Relaxed structures from a DFT study of a free-standing 0.62 nm thick (100) film of Au (Fm-3m); 3 atomic layers

They can include metastable forms, forms that only their symmetry keeps from distorting, and reference structures, such as a clean host or a free molecule. Many lattices were held, and may come from another functional.

A film (3 Au atoms), relaxed in PBEsol:
3
Lattice="2.9184 0 0 0 2.9184 0 0 0 19.1" pbc="T T F"
Au 0 0 7.593
Au 1.459 1.459 9.55
Au 0 0 11.507

A film (3 Au atoms), relaxed in r2SCAN:
3
Lattice="2.9184 0 0 0 2.9184 0 0 0 19.1" pbc="T T F"
Au 0 0 7.526
Au 1.459 1.459 9.55
Au 0 0 11.574
